Relaxed structures from a DFT study of a free-standing (001) film of 6 cation layers cut from tetragonal (P42/nmc) ZrO2; indexed on a 3.6 × 3.6 × 5.2 Å cell, with 1 × (O replaced by 2 Cl) on each face per 26 Å² cell

They can include metastable forms, forms that only their symmetry keeps from distorting, and reference structures, such as a clean host or a free molecule. Many lattices were held, and may come from another functional. Learned potentials proposed many of the starting structures, and made any amorphous part.

A film (4 Cl, 22 O and 12 Zr atoms), relaxed in r2SCAN+rVV10:
38
Lattice="5.0837 0 0 0 5.0837 0 0 0 30.6" pbc="T T F"
Cl 3.852 1.04 6.976
Cl 1.046 3.835 6.976
O 3.513 3.509 8.048
Zr 4.923 2.583 8.877
Zr 2.588 4.918 8.875
O 3.781 1.178 9.927
O 1.182 3.78 9.933
O 1.233 1.23 10.177
O 3.769 3.768 10.481
Zr 2.438 2.436 11.345
Zr 5.077 5.077 11.455
O 3.825 1.389 12.466
O 1.38 3.81 12.485
O 1.26 1.253 12.875
O 3.984 3.985 13.032
Zr 2.576 0.029 13.999
Zr 0.034 2.581 14.013
O 3.856 1.28 15.04
O 1.31 3.869 15.092
O 1.311 1.327 15.507
O 3.855 3.823 15.559
Zr 0.033 0.04 16.585
Zr 2.574 2.572 16.6
O 3.985 1.447 17.566
O 1.26 3.796 17.724
O 1.38 1.269 18.114
O 3.825 3.935 18.133
Zr 5.076 2.536 19.144
Zr 2.436 4.979 19.254
O 3.767 1.228 20.118
O 1.23 3.775 20.424
O 1.179 1.241 20.666
O 3.779 3.72 20.671
Zr 4.92 0.044 21.721
Zr 2.585 2.378 21.724
O 3.505 0.964 22.549
Cl 1.041 1.288 23.624
Cl 3.85 3.58 23.623

A film (4 Cl, 22 O and 12 Zr atoms), relaxed in r2SCAN+rVV10:
38
Lattice="5.0837 0 0 0 5.0837 0 0 0 32.9" pbc="T T F"
Cl 2.046 4.708 7.005
Cl 4.527 4.527 8.51
O 1.173 1.862 8.882
Zr 2.151 0.273 9.326
Zr 5.011 2.694 10.118
O 3.351 1.58 10.439
O 1.356 4.14 10.884
O 3.91 3.921 11.46
O 0.828 1.644 11.68
Zr 2.565 2.678 12.309
Zr 0.049 5.072 12.622
O 3.391 1.061 13.192
O 1.32 3.721 13.619
O 3.865 3.76 14.008
O 0.847 1.053 14.361
Zr 2.604 0.021 14.976
Zr 0.063 2.703 15.273
O 3.39 1.662 15.869
O 1.329 4.06 16.274
O 3.871 4.06 16.624
O 0.848 1.662 17.028
Zr 2.605 2.704 17.625
Zr 0.062 0.022 17.921
O 3.389 1.054 18.537
O 1.323 3.761 18.89
O 3.862 3.722 19.279
O 0.849 1.063 19.706
Zr 2.591 5.073 20.277
Zr 0.023 2.68 20.588
O 3.37 1.647 21.217
O 1.368 3.922 21.438
O 3.898 4.142 22.015
O 0.811 1.58 22.459
Zr 2.469 2.695 22.78
Zr 4.695 0.274 23.572
O 3.717 1.863 24.014
Cl 1.986 4.527 24.389
Cl 4.589 4.716 25.895

A film (4 Cl, 22 O and 12 Zr atoms), relaxed in r2SCAN+rVV10:
38
Lattice="5.0837 0 0 0 5.0837 0 0 0 31.2" pbc="T T F"
Cl 2.412 3.947 6.99
Cl 0.305 1.355 7.432
Zr 2.042 0.021 9.074
Zr 4.581 2.595 9.443
O 2.791 1.819 9.508
O 3.863 4.47 9.589
O 1.146 3.709 10.292
O 0.612 1.104 10.451
Zr 2.058 2.23 11.604
O 4.009 2.877 11.58
Zr 4.819 4.765 11.824
O 2.978 0.455 12.04
O 1.296 3.63 12.928
O 0.787 1.164 13.063
O 4.159 4.297 13.954
Zr 2.313 0.028 14.124
Zr 0.064 2.588 14.472
O 3.318 1.739 14.642
O 1.615 3.712 15.528
O 1.097 1.083 15.672
O 4.477 3.057 16.557
Zr 2.647 2.206 16.728
Zr 0.399 4.767 17.077
O 3.637 0.498 17.246
O 1.925 3.631 18.137
O 1.416 1.165 18.273
O 4.818 4.339 19.159
Zr 2.978 0.03 19.375
O 3.788 1.918 19.62
Zr 0.655 2.565 19.596
O 2.101 3.691 20.748
O 1.567 1.086 20.908
O 3.935 0.326 21.611
O 5.007 2.976 21.691
Zr 3.217 2.2 21.755
Zr 0.671 4.774 22.127
Cl 2.409 3.439 23.768
Cl 0.302 0.85 24.21
